Relaxed structures: P-3m1 BaMg2Bi2(0001) on P63/mmc MoSe2(0001)

4 cells of BaMg2Bi2(0001) on 9 of MoSe2(0001), with [1-210] along [11-20]; the film is strained by +2.1% and +2.1% in the plane and −1.4% along its normal. The learned potential PET-MAD placed the film on the substrate, for up to three pairs of terminations. DFT then relaxed up to 6 Å on each side of the interface, with the rest of the substrate held and the rest of the film rigid, and the same atoms of each slab alone.

The interface (12 Ba, 24 Bi, 24 Mg, 36 Mo and 72 Se atoms), relaxed in r2SCAN+rVV10:
168
Lattice="9.9299 0 0 -4.9649 8.5995 0 0 0 61.44" pbc="T T F"
Se 1.66 0.955 6.861
Se 4.97 0.955 6.861
Se 8.28 0.955 6.861
Se 0.005 3.822 6.861
Se 3.315 3.822 6.861
Se 6.625 3.822 6.861
Se -1.65 6.688 6.861
Se 1.66 6.688 6.861
Se 4.97 6.688 6.861
Mo 0.003 1.91 8.516
Mo 3.313 1.91 8.516
Mo 6.623 1.91 8.516
Mo -1.652 4.777 8.516
Mo 1.658 4.777 8.516
Mo 4.968 4.777 8.516
Mo -3.307 7.643 8.516
Mo 0.003 7.643 8.516
Mo 3.313 7.643 8.516
Se 1.657 0.954 10.165
Se 4.967 0.954 10.165
Se 8.277 0.954 10.165
Se 0.002 3.82 10.165
Se 3.312 3.82 10.165
Se 6.622 3.82 10.165
Se -1.653 6.687 10.165
Se 1.657 6.687 10.165
Se 4.967 6.687 10.165
Se 0 1.911 13.45
Se 3.31 1.911 13.45
Se 6.62 1.911 13.45
Se -1.655 4.777 13.45
Se 1.655 4.777 13.45
Se 4.965 4.777 13.45
Se -3.31 7.644 13.45
Se 0 7.644 13.45
Se 3.31 7.644 13.45
Mo 1.655 0.956 15.109
Mo 4.965 0.956 15.109
Mo 8.275 0.956 15.109
Mo 0 3.822 15.109
Mo 3.31 3.822 15.109
Mo 6.62 3.822 15.109
Mo -1.655 6.689 15.109
Mo 1.655 6.689 15.109
Mo 4.965 6.689 15.109
Se 0 1.911 16.768
Se 3.31 1.911 16.768
Se 6.62 1.911 16.768
Se -1.655 4.777 16.768
Se 1.655 4.777 16.768
Se 4.965 4.777 16.768
Se -3.31 7.644 16.768
Se 0 7.644 16.768
Se 3.31 7.644 16.768
Se 1.655 0.956 20.013
Se 4.965 0.956 20.013
Se 8.275 0.956 20.013
Se 0 3.822 20.013
Se 3.31 3.822 20.013
Se 6.62 3.822 20.013
Se -1.655 6.689 20.013
Se 1.655 6.689 20.013
Se 4.965 6.689 20.013
Mo 0 1.911 21.672
Mo 3.31 1.911 21.672
Mo 6.62 1.911 21.672
Mo -1.655 4.777 21.672
Mo 1.655 4.777 21.672
Mo 4.965 4.777 21.672
Mo -3.31 7.644 21.672
Mo 0 7.644 21.672
Mo 3.31 7.644 21.672
Se 1.655 0.956 23.331
Se 4.965 0.956 23.331
Se 8.275 0.956 23.331
Se 0 3.822 23.331
Se 3.31 3.822 23.331
Se 6.62 3.822 23.331
Se -1.655 6.689 23.331
Se 1.655 6.689 23.331
Se 4.965 6.689 23.331
Se 3.3 1.923 26.521
Se -3.33 7.635 26.525
Se 0.002 7.634 26.523
Se -0.027 1.92 26.579
Se 6.63 1.921 26.576
Se -1.664 4.754 26.581
Se 1.638 4.771 26.574
Se 4.964 4.772 26.575
Se 3.302 7.65 26.574
Mo 1.658 0.947 28.174
Mo 4.946 0.948 28.17
Mo 8.265 0.946 28.25
Mo 3.302 3.814 28.214
Mo -1.664 6.699 28.176
Mo 1.642 6.69 28.215
Mo 4.961 6.689 28.218
Mo -0.001 3.824 28.252
Mo 6.603 3.822 28.252
Se 3.303 1.89 29.838
Se -3.302 7.652 29.843
Se -0.024 7.653 29.839
Se 0.025 1.888 29.888
Se 6.576 1.887 29.888
Se -1.664 4.814 29.889
Se 1.666 4.786 29.9
Se 4.938 4.785 29.901
Se 3.3 7.623 29.9
Mg 3.26 5.683 32.609
Mg 0.734 1.415 32.659
Mg 5.789 1.415 32.658
Mg -1.704 5.639 32.657
Bi 3.261 2.828 33.343
Bi 0.788 7.116 33.337
Bi 5.734 7.116 33.339
Bi 8.226 2.823 33.442
Ba 0.784 4.261 35.579
Ba 5.73 4.262 35.577
Ba 3.258 8.544 35.577
Ba -1.708 8.555 35.555
Bi 0.774 1.389 37.722
Bi 5.739 1.389 37.722
Bi -1.708 5.689 37.722
Bi 3.257 5.689 37.722
Mg 3.257 2.823 38.629
Mg 8.222 2.823 38.629
Mg 0.775 7.123 38.629
Mg 5.74 7.123 38.629
Mg 0.775 1.39 40.658
Mg 5.74 1.39 40.658
Mg -1.708 5.69 40.658
Mg 3.257 5.69 40.658
Bi 3.257 2.822 41.562
Bi 8.222 2.822 41.562
Bi 0.774 7.122 41.562
Bi 5.739 7.122 41.562
Ba 0.775 4.256 43.708
Ba 5.74 4.256 43.708
Ba -1.708 8.556 43.708
Ba 3.257 8.556 43.708
Bi 0.774 1.389 45.855
Bi 5.739 1.389 45.855
Bi -1.708 5.689 45.855
Bi 3.257 5.689 45.855
Mg 3.257 2.823 46.763
Mg 8.222 2.823 46.763
Mg 0.775 7.123 46.763
Mg 5.74 7.123 46.763
Mg 0.775 1.39 48.791
Mg 5.74 1.39 48.791
Mg -1.708 5.69 48.791
Mg 3.257 5.69 48.791
Bi 3.257 2.822 49.696
Bi 8.222 2.822 49.696
Bi 0.774 7.122 49.696
Bi 5.739 7.122 49.696
Ba 0.773 4.26 51.86
Ba 5.738 4.26 51.86
Ba -1.71 8.56 51.86
Ba 3.255 8.56 51.86
Bi 0.773 1.39 54.115
Bi 5.737 1.39 54.115
Bi -1.71 5.689 54.115
Bi 3.255 5.689 54.115
Mg 3.253 2.821 54.609
Mg 8.218 2.821 54.609
Mg 0.77 7.121 54.609
Mg 5.736 7.121 54.609

The strained slab of P-3m1 BaMg2Bi2(0001) alone (12 Ba, 24 Bi and 24 Mg atoms), relaxed in r2SCAN+rVV10:
60
Lattice="9.9299 0 0 -4.9649 8.5995 0 0 0 35.84" pbc="T T F"
Mg 0.777 1.383 6.987
Mg 5.742 1.383 6.987
Mg -1.705 5.682 6.987
Mg 3.259 5.683 6.987
Bi 3.26 2.816 7.509
Bi 8.225 2.816 7.51
Bi 0.778 7.115 7.509
Bi 5.743 7.115 7.51
Ba 0.775 4.25 9.788
Ba 5.74 4.25 9.788
Ba -1.707 8.55 9.788
Ba 3.257 8.55 9.788
Bi 0.776 1.383 11.932
Bi 5.741 1.383 11.932
Bi -1.707 5.683 11.932
Bi 3.258 5.683 11.932
Mg 3.259 2.817 12.84
Mg 8.224 2.817 12.84
Mg 0.776 7.116 12.84
Mg 5.741 7.116 12.84
Mg 0.776 1.383 14.868
Mg 5.741 1.383 14.868
Mg -1.706 5.683 14.868
Mg 3.259 5.683 14.868
Bi 3.258 2.816 15.773
Bi 8.223 2.816 15.773
Bi 0.776 7.116 15.773
Bi 5.741 7.116 15.773
Ba 0.776 4.249 17.919
Ba 5.741 4.249 17.919
Ba -1.706 8.549 17.919
Ba 3.259 8.549 17.919
Bi 0.776 1.383 20.066
Bi 5.741 1.383 20.066
Bi -1.707 5.683 20.066
Bi 3.258 5.683 20.066
Mg 3.259 2.817 20.973
Mg 8.224 2.817 20.973
Mg 0.776 7.116 20.973
Mg 5.741 7.116 20.973
Mg 0.776 1.383 23.001
Mg 5.741 1.383 23.001
Mg -1.706 5.683 23.001
Mg 3.259 5.683 23.001
Bi 3.258 2.816 23.906
Bi 8.223 2.816 23.906
Bi 0.776 7.116 23.906
Bi 5.741 7.116 23.906
Ba 0.774 4.254 26.07
Ba 5.739 4.254 26.07
Ba -1.708 8.554 26.07
Ba 3.257 8.554 26.07
Bi 0.774 1.383 28.325
Bi 5.739 1.383 28.325
Bi -1.709 5.683 28.325
Bi 3.256 5.683 28.325
Mg 3.254 2.814 28.82
Mg 8.219 2.814 28.82
Mg 0.772 7.114 28.82
Mg 5.737 7.114 28.82
